Relaxed crystal structures

KFe2P2 (I4/mmm), relaxed in r2SCAN:
{"group": "I4/mmm", "cell": {"a": 3.824, "c": 13.399}, "sites": [["K", "2a", 0, 0, 0], ["Fe", "4d", 0, 0.5, 0.25], ["P", "4e", 0, 0, 0.3444]]}

AcFe2P2 (I4/mmm), relaxed in r2SCAN:
{"group": "I4/mmm", "cell": {"a": 3.862, "c": 12.016}, "sites": [["Ac", "2a", 0, 0, 0], ["Fe", "4d", 0, 0.5, 0.25], ["P", "4e", 0, 0, 0.3536]]}

TlFe2S2 (Cmcm), relaxed in r2SCAN:
{"group": "Cmcm", "cell": {"a": 5.352, "b": 13.774, "c": 5.327}, "sites": [["Tl", "4c", 0, 0.2443, 0.25], ["Fe", "8e", 0.2325, 0, 0], ["S", "4c", 0, 0.5935, 0.25], ["S", "4c", 0, 0.8894, 0.25]]}

LuFe2Ge2 (P4/nmm), relaxed in r2SCAN:
{"group": "P4/nmm", "origin": 2, "cell": {"a": 3.808, "c": 11.079}, "sites": [["Lu", "2c", 0.25, 0.25, 0.7548], ["Fe", "2a", 0.75, 0.25, 0], ["Fe", "2c", 0.25, 0.25, 0.3609], ["Ge", "2b", 0.75, 0.25, 0.5], ["Ge", "2c", 0.25, 0.25, 0.144]]}

LuFe2Ge2 (Pbcm), relaxed in r2SCAN:
{"group": "Pbcm", "cell": {"a": 7.812, "b": 7.338, "c": 5.322}, "sites": [["Lu", "4d", 0.2451, 0.4086, 0.25], ["Fe", "4d", 0.1135, 0.0126, 0.25], ["Fe", "4c", 0.6101, 0.25, 0], ["Ge", "4d", 0.4117, 0.0577, 0.25], ["Ge", "4c", 0.9458, 0.25, 0]]}
